Relaxed structures from a DFT study of one N2 molecule in organosilicate glass (SiCOH) with one methyl group to each Si (modelled as Si22C22O33H66)

They can include metastable forms, forms that only their symmetry keeps from distorting, and reference structures, such as a clean host or a free molecule. Many lattices were held, and may come from another functional. Learned potentials proposed many of the starting structures, and made any amorphous part.

A cell of the film with one added N2 (22 C, 66 H, 2 N, 33 O and 22 Si atoms), relaxed in r2SCAN+rVV10:
145
Lattice="11.8319 -0.1017 0.5703 -0.1065 12.2159 -0.0664 0.5727 -0.072 11.2829" pbc="T T T"
H 1.666 7.799 0.347
H 7.822 3.617 0.359
Si 1.743 0.906 0.512
H 2.649 6.336 0.561
O 5.189 1.986 0.749
H 4.782 6.441 0.721
H 11.336 1.727 0.794
O 1.123 11.607 0.753
H 4.889 4.677 0.921
O 11.664 5.16 0.876
C 5.469 5.604 0.882
C 1.939 7.01 1.052
Si 7.296 11.282 1.193
O 7.184 9.703 1.534
H 9.738 11.407 1.46
H 9.103 0.802 1.603
Si 0.47 6.045 1.585
H 3.244 9.687 1.742
Si 8.12 8.408 1.774
C 8.877 11.972 1.832
O 2.113 1.643 1.919
H 2.453 7.462 1.904
O 5.989 12.001 1.863
Si 1.031 10.698 2.104
Si 5.669 1.333 2.152
H 9.961 3.126 2.241
Si 6.413 5.852 2.436
O 7.185 7.274 2.407
O 11.826 9.384 2.366
O 7.532 4.697 2.637
C 2.712 10.121 2.595
O 6.948 2.122 2.705
O 0.91 4.921 2.676
O 11.148 6.881 2.817
O 9.296 8.776 2.826
H 8.9 11.923 2.926
H 3.321 10.955 2.965
O 4.434 1.383 3.202
Si 10.828 8.419 3.232
Si 2.896 1.885 3.309
C 9.63 2.984 3.276
O 0.364 11.604 3.29
Si 7.817 3.303 3.434
H 2.682 9.371 3.393
H 9.924 1.981 3.598
O 2.894 3.461 3.654
O 5.446 5.807 3.74
H 10.182 3.716 3.879
Si 1.897 4.718 3.946
O 2.833 6.041 4.124
H 6.172 10.496 4.102
O 2.164 1.072 4.5
H 0.3 8.798 4.715
H 7.224 9.201 4.689
Si 0.944 0.021 4.777
Si 4.311 6.338 4.762
O 4.442 7.947 4.902
C 11.067 8.646 5.04
C 6.487 9.949 4.997
C 7.224 3.392 5.183
H 6.137 3.512 5.198
H 10.605 9.57 5.402
C 0.896 4.412 5.458
H 10.955 1.584 5.587
H 10.637 7.809 5.597
H 7.467 2.465 5.713
H 7.668 4.226 5.732
H 0.344 5.314 5.748
H 6.971 10.658 5.677
O 1.36 11.047 5.669
Si 5.03 9.171 5.801
H 12.001 3.513 5.855
O 3.856 10.277 5.982
C 11.348 0.739 6.157
H 1.923 7.985 6.231
H 10.532 0.023 6.3
H 1.525 4.112 6.302
H 4.216 4.412 6.29
H 9.083 6.309 6.341
H 8.374 7.929 6.33
N 5.385 0.768 6.438
C 4.439 5.48 6.392
H 7.326 6.511 6.365
N 4.562 1.512 6.503
C 8.268 6.921 6.742
Si 2.397 10.36 6.723
H 5.431 5.571 6.845
H 11.643 1.101 7.148
H 9.955 4.152 7.072
H 3.718 5.908 7.096
C 1.8 8.642 7.101
H 7.972 0.275 7.342
O 5.388 8.533 7.261
H 0.743 8.623 7.388
H 8.781 2.888 7.458
C 9.656 3.425 7.833
H 10.473 2.705 7.935
H 2.374 8.209 7.928
H 2.589 0.268 8.047
H 1.51 5.809 8.023
H 8.962 11.313 8.017
C 2.553 11.42 8.234
C 8.418 -0.044 8.288
Si 8.303 6.977 8.586
H 9.048 0.768 8.662
H 3.521 11.275 8.724
H 4.168 2.929 8.768
Si 5.811 8.802 8.806
H 1.839 4.301 8.892
O 6.29 10.345 8.934
C 1.653 5.373 9.016
O 9.664 7.745 9.048
H 1.778 11.201 8.977
O 8.276 5.483 9.239
O 7.024 7.786 9.17
H 11.484 10.061 9.395
H 5.594 3.696 9.487
Si 9.318 4.233 9.46
H 2.552 5.821 9.451
Si 7.037 11.681 9.453
O 6.022 0.627 9.714
C 4.684 3.13 9.712
H 0.792 1.33 9.939
H 4.066 7.453 9.86
H 3.591 9.164 9.851
O 10.731 4.81 10.021
C 4.434 8.477 9.974
H 7.728 2.562 10.331
H 4.037 3.775 10.317
C 10.959 9.907 10.345
Si 10.402 8.158 10.443
H 10.114 10.601 10.37
Si 5.046 1.564 10.608
Si 11.999 5.591 10.624
O 11.701 7.197 10.646
C 8.634 3.05 10.696
H 1.284 2.819 10.785
O 3.679 0.736 10.912
C 1.002 1.771 10.92
H 9.372 2.264 10.902
O 7.785 11.401 10.865
H 4.8 8.58 11.002
H 11.649 10.157 11.157
H 6.711 5.484 11.299
O 9.351 7.865 11.656

A cell of the film with one added N2 (22 C, 66 H, 2 N, 33 O and 22 Si atoms), relaxed in r2SCAN+rVV10:
145
Lattice="11.8319 -0.1017 0.5703 -0.1065 12.2159 -0.0664 0.5727 -0.072 11.2829" pbc="T T T"
H 1.632 7.8 0.232
H 2.663 6.354 0.322
H 5.997 5.2 0.371
Si 1.707 0.922 0.496
H 9.626 0.052 0.593
O 5.235 1.791 0.695
O 11.691 5.067 0.726
H 11.351 1.888 0.831
H 4.788 6.401 0.822
H 8.336 4.36 0.888
C 1.956 6.977 0.876
O 1.115 11.662 0.908
Si 7.381 11.233 1.116
C 5.336 5.523 1.18
H 4.614 4.724 1.384
Si 0.515 5.973 1.416
O 7.375 9.659 1.507
C 9.012 12.035 1.467
H 2.484 7.393 1.74
O 2.136 1.797 1.802
Si 8.267 8.334 1.762
H 3.27 9.696 1.8
O 0.066 9.465 1.876
O 6.149 11.949 1.933
H 9.676 11.386 2.047
H 8.99 0.754 2.086
Si 5.693 1.248 2.149
Si 1.064 10.698 2.223
O 7.338 7.155 2.316
O 0.982 4.866 2.51
H 9.757 3.473 2.614
O 11.202 6.813 2.649
O 6.864 2.18 2.726
Si 6.283 5.986 2.686
C 2.76 10.133 2.666
O 9.391 8.688 2.88
H 3.379 10.966 3.02
O 4.395 1.292 3.134
Si 2.913 1.96 3.204
Si 10.932 8.304 3.236
O 7.094 4.748 3.332
H 5.521 9.43 3.428
H 2.733 9.384 3.466
O 0.393 11.521 3.473
C 9.407 3.173 3.606
O 3.024 3.539 3.554
H 9.797 2.172 3.817
Si 7.561 3.249 3.755
Si 1.895 4.7 3.838
O 5.29 6.569 3.83
O 2.698 6.087 4.13
H 9.857 3.869 4.325
O 2.065 1.255 4.377
H 6.942 9.007 4.388
C 6.027 9.608 4.379
H 6.306 10.664 4.4
H 0.515 8.232 4.644
N 8.564 11.933 4.566
Si 1.002 0.115 4.858
Si 4.078 6.506 4.898
N 9.099 11.023 4.915
C 11.279 8.319 5.043
C 0.824 4.254 5.267
H 5.909 2.657 5.488
C 6.988 2.843 5.47
O 3.883 8.014 5.479
H 11.027 9.271 5.516
H 11.974 3.343 5.566
H 10.719 7.528 5.551
H 10.759 1.376 5.712
H 7.481 1.933 5.83
Si 4.952 9.214 5.806
O 1.658 11.329 5.812
H 4.486 4.288 5.88
H 3.97 1.297 6.079
H 1.414 3.924 6.128
H 12.053 5.015 6.147
H 7.206 3.646 6.181
O 4.124 10.523 6.248
C 11.424 0.773 6.336
C 4.414 5.311 6.263
H 8.42 7.592 6.257
H 9.144 5.982 6.442
H 7.388 6.17 6.389
H 10.824 -0.009 6.812
H 5.348 5.541 6.785
C 8.313 6.625 6.757
Si 2.916 11.413 6.868
H 3.61 5.336 7.004
C 3.646 0.936 7.059
H 11.815 1.417 7.131
O 5.875 8.742 7.068
H 7.134 11.523 7.081
H 2.885 1.627 7.442
H 9.52 3.181 7.48
H 4.508 0.963 7.731
H 8.384 10.529 7.839
H 1.598 5.711 7.897
H 8.564 0.082 8.036
C 7.783 11.438 7.96
H 8.171 2.427 8.347
H 1.957 9.719 8.38
C 9.189 2.816 8.459
H 3.384 7.904 8.549
C 2.387 10.72 8.495
Si 8.319 6.822 8.592
H 9.841 1.981 8.741
H 1.77 4.124 8.665
Si 5.769 8.558 8.683
H 4.339 3.032 8.784
C 1.69 5.198 8.86
O 9.673 7.61 9.025
H 1.628 11.352 8.967
H 4.435 6.585 9.098
O 7.061 7.691 9.136
C 4.248 7.661 9.173
H 3.234 10.659 9.185
O 8.259 5.368 9.327
H 2.615 5.532 9.332
H 11.475 9.987 9.262
O 5.808 10.016 9.412
Si 6.747 11.346 9.476
O 5.908 0.452 9.637
H 5.799 3.588 9.618
C 4.829 3.097 9.758
Si 9.255 4.137 9.752
O 10.786 4.705 9.813
H 0.562 1.104 10.036
H 3.993 7.887 10.21
C 10.959 9.821 10.211
H 10.056 10.441 10.211
H 4.227 3.751 10.401
Si 10.483 8.057 10.363
H 1.284 2.666 10.484
Si 12.047 5.476 10.46
O 11.792 7.09 10.478
Si 5.035 1.455 10.566
O 3.609 0.716 10.847
O 7.672 11.293 10.805
C 0.931 1.706 10.873
H 11.614 10.149 11.025
C 8.793 3.503 11.415
H 7.764 3.136 11.463
H 9.451 2.672 11.694
O 9.539 7.788 11.666

A cell of the film with one added N2 (22 C, 66 H, 2 N, 33 O and 22 Si atoms), relaxed in r2SCAN+rVV10:
145
Lattice="11.8319 -0.1017 0.5703 -0.1065 12.2159 -0.0664 0.5727 -0.072 11.2829" pbc="T T T"
H 1.702 7.817 0.319
Si 1.731 1.045 0.514
H 2.674 6.344 0.513
O 1.297 11.689 0.741
O 5.158 1.97 0.763
H 4.795 6.455 0.879
H 11.207 1.543 1.021
O 11.65 5.216 0.96
C 5.495 5.625 1.013
C 1.993 7.033 1.023
H 4.924 4.693 1.064
Si 7.299 11.285 1.155
O 7.2 9.688 1.427
H 9.744 11.451 1.409
Si 0.527 6.104 1.628
H 9.06 0.816 1.655
Si 8.169 8.412 1.665
O 0.107 9.563 1.744
H 3.363 9.723 1.753
C 8.872 11.968 1.821
O 2.175 1.752 1.913
H 2.542 7.489 1.851
O 5.991 11.983 1.853
Si 5.676 1.318 2.148
Si 1.153 10.764 2.075
O 7.316 7.276 2.402
H 9.977 3.117 2.474
Si 6.49 5.888 2.532
O 9.395 8.855 2.62
C 2.813 10.154 2.596
O 6.969 2.113 2.665
O 0.984 4.974 2.703
O 7.551 4.69 2.772
O 11.264 6.981 2.9
H 8.907 11.856 2.911
H 3.423 10.979 2.986
O 4.464 1.385 3.226
Si 10.89 8.54 3.168
Si 2.947 1.951 3.314
O 0.466 11.651 3.265
H 2.751 9.396 3.384
C 9.584 2.934 3.481
Si 7.765 3.258 3.526
O 2.993 3.525 3.676
H 9.845 1.913 3.772
O 5.563 5.954 3.863
Si 1.988 4.781 3.96
H 5.979 10.604 3.964
O 2.921 6.109 4.108
H 10.103 3.63 4.151
O 2.171 1.168 4.494
H 7.178 9.445 4.558
Si 1.003 0.062 4.768
Si 4.356 6.455 4.811
O 4.423 8.071 4.93
C 6.392 10.143 4.867
C 10.944 8.899 4.97
H 5.931 3.341 5.144
C 7.019 3.246 5.223
H 10.389 9.815 5.2
H 11.968 9.037 5.323
H 0.333 3.633 5.356
C 0.995 4.495 5.481
H 10.5 8.079 5.539
H 6.851 10.932 5.472
H 10.99 1.589 5.639
H 7.23 2.295 5.726
H 0.375 5.371 5.702
O 1.475 11.114 5.657
Si 5.078 9.275 5.809
H 7.389 4.057 5.857
H 1.81 8.032 5.891
C 11.383 0.717 6.167
H 8.327 7.811 6.249
O 3.899 10.308 6.223
H 10.571 -0.011 6.265
H 1.629 4.301 6.349
H 4.32 4.532 6.334
H 7.408 6.314 6.341
H 9.175 6.257 6.301
C 4.443 5.614 6.452
C 8.315 6.811 6.695
Si 2.353 10.297 6.76
C 1.723 8.55 6.852
N 3.49 1.916 7.025
H 5.393 5.787 6.965
H 10.131 4.183 7.128
H 3.644 5.973 7.108
H 11.667 1.03 7.177
H 0.674 8.51 7.167
O 5.674 8.594 7.163
H 7.69 0.218 7.286
H 8.905 2.934 7.395
N 2.487 2.016 7.495
H 2.306 7.986 7.59
C 9.769 3.436 7.842
H 8.711 11.219 7.85
H 10.563 2.695 7.968
H 1.512 5.648 8.087
C 8.105 12.093 8.118
C 2.292 11.139 8.412
H 8.894 0.672 8.5
Si 8.381 6.925 8.535
H 1.461 11.849 8.481
H 3.217 11.688 8.61
H 4.805 3.228 8.662
Si 5.885 8.732 8.767
O 9.781 7.656 8.948
H 1.845 4.207 9.064
C 1.661 5.285 9.108
O 7.165 7.811 9.141
O 6.152 10.285 9.135
O 8.308 5.45 9.229
H 2.162 10.425 9.231
H 11.49 10.057 9.343
Si 9.354 4.204 9.472
H 2.554 5.772 9.51
H 3.516 8.639 9.49
Si 6.931 11.662 9.47
H 4.309 7.048 9.559
O 5.927 0.617 9.723
C 5.021 3.32 9.728
C 4.449 8.121 9.729
H 5.983 3.832 9.828
H 0.607 1.449 10.091
O 10.725 4.797 10.116
H 7.842 2.394 10.222
H 4.259 3.969 10.173
C 10.94 9.886 10.274
H 10.067 10.548 10.27
Si 10.437 8.122 10.368
Si 5.057 1.687 10.578
O 11.748 7.193 10.643
C 8.656 2.978 10.659
Si 12.007 5.579 10.687
O 3.559 1.079 10.765
H 4.641 8.264 10.797
O 7.788 11.489 10.839
H 9.448 2.273 10.941
C 0.818 1.798 11.108
H 0.938 2.885 11.091
H 11.596 10.167 11.104
H 6.713 5.519 11.41
O 9.332 7.821 11.533
H 8.285 3.447 11.574

A cell of the film with one added N2 (22 C, 66 H, 2 N, 33 O and 22 Si atoms), relaxed in r2SCAN+rVV10:
145
Lattice="11.8319 -0.1017 0.5703 -0.1065 12.2159 -0.0664 0.5727 -0.072 11.2829" pbc="T T T"
H 1.734 7.663 0.146
H 2.719 6.183 0.246
Si 1.755 0.754 0.361
H 6.339 5.108 0.397
H 5.154 6.407 0.503
O 8.751 7.825 0.522
H 8.544 3.953 0.621
O 5.203 1.587 0.669
O 1.278 11.451 0.745
H 11.295 1.45 0.776
C 2.012 6.821 0.788
C 5.545 5.526 1.023
H 4.74 4.785 1.095
Si 0.511 5.857 1.241
Si 7.267 11.05 1.444
H 9.014 0.653 1.636
H 9.733 11.295 1.643
O 2.145 1.628 1.681
H 2.529 7.216 1.666
O 0.141 9.294 1.693
H 3.379 9.407 1.731
O 7.224 9.491 1.906
Si 8.224 8.214 2.001
C 8.847 11.849 1.963
Si 1.183 10.491 2.058
O 6.012 11.835 2.139
Si 5.619 1.162 2.169
O 0.871 4.734 2.359
O 11.166 6.697 2.422
O 6.814 2.14 2.622
O 7.436 6.96 2.626
C 2.851 9.897 2.553
Si 6.156 5.958 2.702
H 9.334 4.333 2.772
H 3.47 10.738 2.89
O 9.472 8.606 2.963
Si 2.82 1.874 3.125
H 9.685 2.628 3.085
Si 11.034 8.161 3.116
H 8.875 11.91 3.058
O 4.332 1.292 3.151
O 0.497 11.311 3.286
H 2.781 9.195 3.39
O 2.874 3.455 3.458
C 9.168 3.51 3.476
O 6.58 4.633 3.534
O 5.003 6.704 3.568
Si 7.355 3.215 3.738
Si 1.735 4.599 3.728
H 5.72 9.66 3.989
O 2.517 5.988 4.052
O 1.94 1.166 4.276
H 0.735 7.684 4.34
H 9.655 3.798 4.415
Si 0.763 0.088 4.622
H 10.696 1.425 4.613
Si 3.915 6.469 4.752
C 11.591 8.08 4.868
C 5.998 9.489 5.033
C 0.637 4.181 5.144
H 6.706 8.654 5.051
H 11.711 9.067 5.32
H 5.888 2.137 5.386
C 6.914 2.523 5.399
O 3.633 7.906 5.448
H 6.516 10.382 5.399
H 10.185 0.015 5.54
C 10.96 0.783 5.458
H 11.796 3.255 5.473
H 10.893 7.504 5.482
H 4.653 4.263 5.564
H 7.578 1.69 5.658
O 1.109 11.509 5.893
H 1.219 3.895 6.028
H 11.859 4.95 5.981
C 4.475 5.245 6.011
Si 4.496 9.164 6.035
O 3.537 10.466 5.974
H 6.983 3.273 6.192
H 8.375 7.416 6.184
H 3.517 1.335 6.278
N 9.113 9.965 6.331
H 10.934 1.384 6.369
H 7.793 5.76 6.379
H 5.402 5.578 6.49
H 9.507 6.126 6.609
H 3.723 5.14 6.8
C 8.492 6.504 6.777
Si 2.461 11.353 6.822
N 9.958 9.838 7.041
H 9.512 3.813 7.073
C 3.326 0.795 7.21
O 4.852 8.817 7.59
H 4.284 0.643 7.719
H 1.493 6.052 7.662
H 8.508 0.365 7.848
H 8.35 2.674 7.772
H 2.696 1.419 7.854
C 9.309 3.167 7.933
H 10.084 2.397 7.96
H 1.59 9.493 8.204
C 2.037 10.476 8.388
H 4.758 2.772 8.559
H 2.092 4.645 8.559
Si 8.197 6.794 8.579
C 1.717 5.67 8.664
O 6.725 7.432 8.812
O 6.87 10.083 8.75
H 9.527 11.646 8.775
C 8.745 0.065 8.873
Si 5.855 8.806 8.86
H 2.948 10.326 8.975
H 1.347 11.054 9.008
H 2.523 6.284 9.078
O 9.332 7.796 9.174
H 8.996 0.963 9.442
O 8.272 5.381 9.391
Si 9.356 4.152 9.492
H 11.189 10.088 9.494
C 5.072 2.878 9.601
H 6.053 3.367 9.613
O 10.873 4.753 9.557
Si 7.226 11.422 9.596
O 6.017 0.171 9.684
H 0.594 0.912 9.907
H 4.371 3.559 10.099
Si 12.036 5.604 10.284
C 4.938 8.905 10.45
Si 5.12 1.262 10.485
H 1.105 2.501 10.529
O 11.543 7.142 10.485
H 4.181 8.122 10.531
Si 10.231 8.105 10.496
C 10.802 9.845 10.486
H 4.438 9.873 10.568
O 3.631 0.627 10.668
H 9.99 10.539 10.71
C 0.892 1.463 10.805
C 9.017 3.208 11.045
H 8.016 2.768 11.087
O 7.621 11.022 11.12
H 9.754 2.408 11.177
H 11.607 9.991 11.213
H 5.638 8.789 11.286
O 12.324 4.953 11.76

A cell of the film with one added N2 (22 C, 66 H, 2 N, 33 O and 22 Si atoms), relaxed in r2SCAN+rVV10:
145
Lattice="11.8319 -0.1017 0.5703 -0.1065 12.2159 -0.0664 0.5727 -0.072 11.2829" pbc="T T T"
H 1.734 7.643 0.133
H 2.713 6.162 0.259
Si 1.741 0.766 0.354
H 6.364 5.133 0.403
H 5.159 6.413 0.517
O 8.722 7.828 0.533
H 8.518 3.961 0.61
O 5.189 1.581 0.659
O 1.285 11.458 0.739
H 11.269 1.43 0.793
C 2.004 6.809 0.788
C 5.563 5.534 1.03
H 4.77 4.78 1.095
Si 0.498 5.854 1.243
Si 7.256 11.056 1.45
H 9.012 0.656 1.597
O 2.136 1.642 1.672
H 2.516 7.213 1.665
O 0.145 9.299 1.682
H 3.379 9.402 1.727
H 9.723 11.296 1.66
O 7.217 9.503 1.928
Si 8.216 8.225 2.017
Si 1.188 10.495 2.049
C 8.836 11.864 1.954
O 6.005 11.846 2.145
Si 5.607 1.17 2.162
O 0.848 4.738 2.371
O 11.156 6.704 2.413
C 2.852 9.895 2.548
O 6.799 2.157 2.605
H 9.334 4.312 2.741
Si 6.159 5.965 2.716
O 7.435 6.974 2.657
H 3.475 10.732 2.887
O 9.476 8.621 2.962
H 8.855 11.96 3.047
O 4.321 1.303 3.143
Si 2.81 1.887 3.116
H 9.679 2.611 3.079
Si 11.036 8.169 3.108
O 0.5 11.318 3.274
O 2.867 3.468 3.449
H 2.777 9.192 3.385
C 9.167 3.501 3.458
O 6.586 4.64 3.547
O 4.995 6.701 3.573
Si 7.354 3.215 3.73
Si 1.725 4.605 3.732
H 5.758 9.687 4.034
O 2.505 5.996 4.052
O 1.929 1.181 4.266
H 0.747 7.684 4.319
H 9.658 3.801 4.391
Si 0.76 0.095 4.61
H 10.697 1.429 4.6
Si 3.904 6.468 4.754
C 11.605 8.086 4.855
H 6.693 8.608 5.07
C 6.015 9.469 5.074
C 0.638 4.18 5.155
H 11.736 9.072 5.304
C 10.952 0.78 5.443
H 5.892 2.13 5.377
C 6.92 2.512 5.388
H 10.178 0.01 5.509
H 11.799 3.251 5.488
H 10.909 7.515 5.476
O 3.627 7.906 5.452
H 6.559 10.328 5.479
H 7.582 1.675 5.638
H 4.626 4.255 5.561
O 1.114 11.515 5.878
H 1.226 3.898 6.036
H 11.858 4.947 5.995
C 4.46 5.238 6.01
Si 4.491 9.158 6.048
O 3.542 10.466 5.973
H 3.54 1.335 6.244
H 6.995 3.257 6.184
H 8.445 7.438 6.185
H 7.829 5.791 6.343
H 10.914 1.375 6.358
N 9.199 9.996 6.395
H 5.394 5.563 6.482
H 9.544 6.122 6.616
H 3.713 5.14 6.804
C 8.533 6.516 6.767
Si 2.465 11.366 6.808
H 9.531 3.794 7.066
N 10.049 9.829 7.093
C 3.339 0.807 7.18
O 4.825 8.812 7.608
H 4.293 0.653 7.697
H 1.49 6.071 7.676
H 2.711 1.444 7.813
H 8.364 2.658 7.762
H 8.495 0.344 7.852
C 9.322 3.153 7.928
H 10.097 2.383 7.967
H 1.584 9.522 8.203
C 2.028 10.508 8.381
H 4.78 2.768 8.539
H 2.095 4.665 8.571
Si 8.205 6.79 8.565
C 1.712 5.686 8.678
O 6.725 7.416 8.777
O 6.862 10.068 8.755
H 9.516 11.665 8.811
C 8.721 0.065 8.884
Si 5.851 8.786 8.86
H 2.932 10.366 8.981
H 1.331 11.093 8.985
H 2.511 6.304 9.099
O 9.321 7.797 9.186
H 8.945 0.977 9.443
O 8.274 5.373 9.371
Si 9.357 4.144 9.482
H 11.194 10.077 9.518
C 5.091 2.873 9.582
H 6.078 3.349 9.597
O 10.874 4.747 9.554
Si 7.207 11.409 9.601
O 5.99 0.147 9.683
H 0.567 0.921 9.912
H 4.397 3.566 10.073
Si 12.027 5.601 10.292
Si 5.109 1.26 10.473
O 11.519 7.13 10.508
Si 10.213 8.102 10.513
C 4.955 8.859 10.462
C 10.794 9.839 10.506
O 3.607 0.656 10.649
H 1.06 2.509 10.554
H 4.234 8.045 10.558
H 4.413 9.806 10.577
H 9.984 10.538 10.719
C 0.862 1.464 10.816
C 9.013 3.208 11.038
H 8.019 2.75 11.074
O 7.602 11.013 11.126
H 9.763 2.422 11.185
H 11.592 9.983 11.242
H 5.669 8.782 11.29
O 12.314 4.942 11.765

A cell of the film (22 C, 66 H, 33 O and 22 Si atoms), relaxed in r2SCAN+rVV10:
143
Lattice="11.8319 -0.1017 0.5703 -0.1065 12.2159 -0.0664 0.5727 -0.072 11.2829" pbc="T T T"
H 1.719 7.776 0.285
Si 1.752 1.002 0.436
H 8.21 3.459 0.449
O 8.788 7.856 0.397
H 2.708 6.324 0.544
O 5.238 1.927 0.612
O 1.115 11.702 0.662
H 4.895 6.344 0.755
H 11.393 1.967 0.852
O 11.692 5.139 0.875
C 1.986 7.002 1.01
C 5.544 5.519 1.067
H 4.928 4.621 1.193
Si 7.441 11.367 1.217
O 7.286 9.771 1.458
H 9.88 11.519 1.492
Si 0.503 6.061 1.559
H 3.263 9.763 1.558
O 0.043 9.548 1.733
H 9.201 0.872 1.814
O 2.181 1.714 1.838
Si 8.158 8.445 1.765
H 2.484 7.48 1.859
C 9.008 12.014 1.931
O 6.126 12.076 1.883
Si 1.069 10.778 2.005
Si 5.737 1.399 2.058
C 2.773 10.213 2.428
O 7.186 7.377 2.453
O 6.966 2.306 2.551
Si 6.428 5.956 2.618
H 9.978 3.188 2.707
O 0.916 4.975 2.695
O 11.192 6.941 2.74
H 3.395 11.062 2.742
O 9.349 8.834 2.791
O 7.541 4.842 3.008
H 9.045 11.847 3.013
O 4.503 1.472 3.106
Si 2.964 1.964 3.226
Si 10.886 8.474 3.173
H 2.783 9.485 3.246
O 0.429 11.685 3.205
Si 7.692 3.332 3.605
O 2.952 3.539 3.591
C 9.507 2.992 3.677
O 5.421 6.08 3.882
H 5.695 10.54 3.934
H 9.731 1.961 3.965
Si 1.917 4.753 3.951
O 2.799 6.104 4.188
O 2.248 1.141 4.419
H 9.98 3.666 4.4
H 7.001 9.521 4.555
Si 1.085 0.027 4.695
H 0.368 8.707 4.662
C 6.176 10.18 4.848
Si 4.228 6.493 4.883
C 11.138 8.677 4.981
H 5.735 3.28 5.073
O 4.224 8.105 5.099
C 6.811 3.147 5.226
H 0.252 3.525 5.267
H 10.777 9.646 5.338
O 1.612 10.986 5.422
H 6.598 11.045 5.371
C 0.939 4.354 5.457
H 10.607 7.893 5.529
H 6.962 2.14 5.635
H 11.029 1.457 5.679
H 0.344 5.221 5.769
Si 4.99 9.288 5.927
H 7.143 3.872 5.974
C 11.543 0.666 6.231
H 1.583 4.068 6.294
H 8.282 7.656 6.343
H 4.269 4.536 6.39
H 7.471 6.094 6.382
H 9.237 6.168 6.429
H 10.8 -0.09 6.499
C 4.398 5.618 6.498
H 1.895 8.026 6.468
O 3.88 10.298 6.548
C 8.321 6.654 6.782
Si 2.275 10.434 6.81
H 5.375 5.797 6.957
H 9.973 4.052 7.072
H 0.449 8.784 7.142
H 11.931 1.1 7.159
H 3.641 5.976 7.203
O 5.765 8.604 7.185
C 1.543 8.771 7.192
H 7.901 0.123 7.298
H 8.716 2.86 7.429
H 10.406 2.514 7.814
C 9.648 3.3 7.798
H 2.607 0.412 7.959
H 9.028 11.299 7.962
H 1.638 5.832 8.067
C 2.002 11.684 8.144
C 8.425 -0.107 8.231
H 1.822 8.433 8.195
H 0.934 11.888 8.276
H 8.998 0.775 8.525
H 4.479 2.764 8.489
Si 8.3 6.766 8.626
Si 5.954 8.684 8.799
H 1.991 4.314 8.903
C 1.769 5.375 9.053
O 9.586 7.67 9.064
H 2.395 11.355 9.11
O 6.939 7.452 9.187
O 6.656 10.085 9.193
H 5.92 3.451 9.254
O 8.382 5.305 9.339
H 3.806 7.648 9.414
H 11.479 9.969 9.407
C 4.947 2.99 9.453
Si 9.441 4.061 9.471
H 2.639 5.837 9.528
Si 7.17 11.582 9.5
H 3.752 9.413 9.606
O 5.997 0.361 9.694
C 4.379 8.524 9.729
O 10.892 4.64 9.933
H 0.682 1.435 9.972
H 4.331 3.74 9.962
C 10.944 9.814 10.347
Si 10.373 8.071 10.433
H 10.108 10.519 10.377
Si 5.108 1.468 10.475
H 7.874 2.465 10.538
Si 12.061 5.519 10.601
O 11.671 7.101 10.587
H 1.349 2.92 10.689
O 3.652 0.815 10.786
C 8.857 2.885 10.761
H 4.597 8.416 10.797
C 1.004 1.906 10.906
H 9.561 2.051 10.866
O 7.991 11.593 10.902
H 11.635 10.049 11.163
H 6.825 5.263 11.534
